Relaxed surfaces of PAlO4 (P-43m)

Miller indices refer to the conventional cell with roughly a = 3.8 Å. A slab's termination, or an adsorbate's site, needn't be the most stable one. Unless it was free, the lattice is the bulk crystal's, which may come from another functional.

A (210) slab (12 Al, 48 O and 12 P atoms), relaxed in r2SCAN:
72
Lattice="7.651 0 0 0 8.5541 0 0 0 24.1849" pbc="T T F"
O 1.756 2.161 6.968
O 7.011 1.536 7.25
O 0.479 4.712 7.456
P 0.781 1.288 7.718
O 3.324 4.179 7.797
Al 1.741 3.614 8.013
O 1.197 8.439 7.998
O 5.035 5.931 8.055
O 4.948 8.392 8.131
Al 5.714 1.264 8.41
P 3.842 5.301 8.688
P 7.588 5.115 8.828
O 2.749 6.37 8.841
O 7.29 6.596 8.992
O 0.881 2.148 9.159
O 6.439 4.251 9.219
Al 5.561 7.225 9.181
O 4.614 2.246 9.305
Al 1.897 7.708 9.501
O 1.188 4.599 9.715
O 6.827 0.642 9.818
O 2.915 0.505 9.974
O 4.197 4.742 10.08
P 3.752 1.676 10.447
P 0.027 1.693 10.54
O 2.798 2.815 10.788
O 4.619 7.16 10.818
Al 5.749 4.287 10.933
O 6.814 2.81 10.999
O 1.022 7.239 10.969
Al 2.024 4.31 11.304
O 0.94 1.227 11.63
O 4.703 1.284 11.582
O 6.868 5.613 11.554
O 2.863 5.702 11.937
P 0.025 6.831 12.061
P 3.85 6.856 12.124
O 6.689 7.985 12.248
O 0.877 3.849 12.603
O 4.766 3.905 12.555
O 3.043 8.074 12.631
Al 5.85 0.822 12.881
O 2.988 2.322 13.186
O 4.848 6.448 13.216
Al 1.924 0.845 13.252
O 6.623 2.318 13.396
O 0.794 6.526 13.367
P 3.852 3.44 13.645
P 7.578 3.457 13.738
O 0.371 0.39 14.105
O 6.74 4.628 14.211
O 3.001 4.491 14.367
O 5.013 0.533 14.47
Al 5.722 5.978 14.684
O 0.789 2.886 14.88
O 2.614 0.882 14.966
O 4.706 2.984 15.025
Al 1.735 6.462 15.004
O 3.464 7.09 15.193
O 6.574 7.316 15.344
P 3.763 0.017 15.357
P 0.016 8.385 15.496
Al 1.889 3.869 15.775
O 1.122 5.294 16.053
O 1.209 7.755 16.13
Al 5.567 1.519 16.172
O 5.023 5.248 16.187
O 7.149 0.953 16.388
P 4.606 3.845 16.467
O 4.304 0.421 16.729
O 3.186 3.597 16.935
O 5.582 2.972 17.217

A (210) slab (6 Al, 24 O and 6 P atoms), relaxed in r2SCAN with the first 14 atoms held:
36
Lattice="3.8255 0 0 0 8.5541 0 0 0 24.0572" pbc="T T F"
O 2.941 4.609 10.254
O 0.885 0.396 10.382
Al 1.913 5.988 10.714
O 0.885 3.026 11.045
O 2.941 7.367 11.173
P 0 0 11.569
O 2.941 1.187 11.965
O 0.885 5.528 12.092
Al 1.913 2.566 12.424
O 0.885 8.158 12.756
O 2.941 3.945 12.884
P 0 5.132 13.28
O 2.941 6.32 13.676
O 0.885 2.107 13.803
O 2.524 4.339 6.697
Al 0.634 4.575 6.992
O 0.464 6.373 6.96
O 1.046 0.158 7.718
P 0.464 7.319 8.133
O 0.761 3.741 8.601
O 2.971 7.786 8.705
Al 2.074 0.698 9.028
O 1.022 6.472 9.326
O 2.909 2.172 9.452
P 3.776 3.391 9.818
Al 1.93 7.838 14.096
O 0.811 4.729 14.542
O 3.006 0.489 14.63
P 0.086 1.673 15.098
Al 2.426 4.45 15.296
O 2.98 2.879 15.466
O 1.033 7.134 15.517
O 0.903 1.264 16.241
O 3.034 5.638 16.469
P 0.135 6.855 16.7
O 0.401 7.276 18.056

A (221) slab (18 Al, 72 O and 18 P atoms), relaxed in r2SCAN with the first 40 atoms held:
108
Lattice="8.5541 0 0 -3.4216 10.2649 0 0 0 25.3965" pbc="T T F"
O 2.107 0.702 10.595
O 0.396 5.835 10.595
O 1.187 3.247 10.785
O -0.524 8.38 10.785
Al 5.988 4.847 11.033
Al 4.277 9.98 11.033
O -0.396 1.4 11.375
O -1.187 3.775 11.375
O -2.107 6.533 11.375
O -2.898 8.907 11.375
P 0 2.851 11.67
P -1.711 7.984 11.67
O 5.528 1.843 11.87
O 3.817 6.975 11.87
O 4.609 4.388 12.061
O 2.898 9.52 12.061
Al 2.566 0.855 12.308
Al 0.855 5.988 12.308
O 3.026 2.541 12.651
O 2.234 4.915 12.651
O 1.315 7.673 12.651
O 0.524 10.048 12.651
P 3.422 3.992 12.946
P 1.711 9.124 12.946
O 0.396 2.983 13.145
O -1.315 8.116 13.145
O 1.187 0.396 13.336
O -0.524 5.528 13.336
Al 5.988 1.996 13.583
Al 4.277 7.128 13.583
O 7.367 0.923 13.926
O 6.447 3.681 13.926
O 5.656 6.056 13.926
O 4.737 8.814 13.926
P 0 0 14.221
P -1.711 5.132 14.221
O 3.817 4.124 14.421
O 2.107 9.256 14.421
O 4.609 1.536 14.611
O 2.898 6.669 14.611
O 7.562 1.069 7.249
O 5.15 3.395 7.226
O 4.091 5.813 7.25
O 3.239 8.783 7.242
O 5.274 0.569 7.633
P 3.246 10.219 7.85
Al 4.248 1.974 7.952
P 4.469 4.551 8.025
Al 3.018 7.132 7.96
O 2.809 1.033 8.098
O 1.424 6.12 8.207
O 3.095 3.778 8.287
Al -0.768 2.485 8.432
O 0.439 8.691 8.381
O -0.184 4.196 8.606
O -1.077 6.451 8.649
Al -1.108 8.172 8.742
O -2.206 9.519 8.727
O 0.681 1.725 8.917
P 0.201 5.647 9.037
P 1.725 0.669 9.1
O 5.325 4.776 9.289
O 4.291 7.25 9.331
O 3.702 9.993 9.325
O 6.357 2.224 9.491
O 4.043 2.5 9.953
Al 0.998 8.932 9.962
Al 2.688 3.699 10.068
O 4.826 0.3 10.161
O 2.95 5.395 10.225
O 2.178 7.728 10.159
P 5.271 1.7 10.435
P 3.372 6.827 10.47
Al -0.619 8.324 14.755
Al 0.661 3.103 14.914
O -0.423 10.049 14.898
O 0.572 7.077 15.041
O 2.125 2.142 15.083
O 1.301 4.711 15.273
P 3.332 1.218 15.352
P 1.724 6.165 15.415
O 0.45 0.134 15.701
O -1.329 5.265 15.711
O -0.602 2.617 16.022
O -1.522 8.053 16.191
Al 2.28 9.385 16.29
O 6.317 0.703 16.44
O 5.538 3.003 16.731
O 3.528 8.282 16.815
O 3.302 1.124 16.865
O 4.411 5.924 16.871
O 2.007 6.346 16.923
P 6.77 2.081 17.001
Al 1.55 0.534 17.144
O 0.756 8.853 17.056
P 3.446 6.92 17.546
P -0.648 8.329 17.45
Al 4.914 4.391 17.611
Al -0.998 5.398 17.572
O 1.318 2.036 18.143
P 1.68 3.472 18.121
O 0.583 4.449 18.079
O 3.104 3.856 18.175
O -0.517 7.003 18.167
O -1.438 9.436 18.176
O 7.257 1.991 18.378
O 6.273 4.858 18.499
O 3.354 6.905 18.996
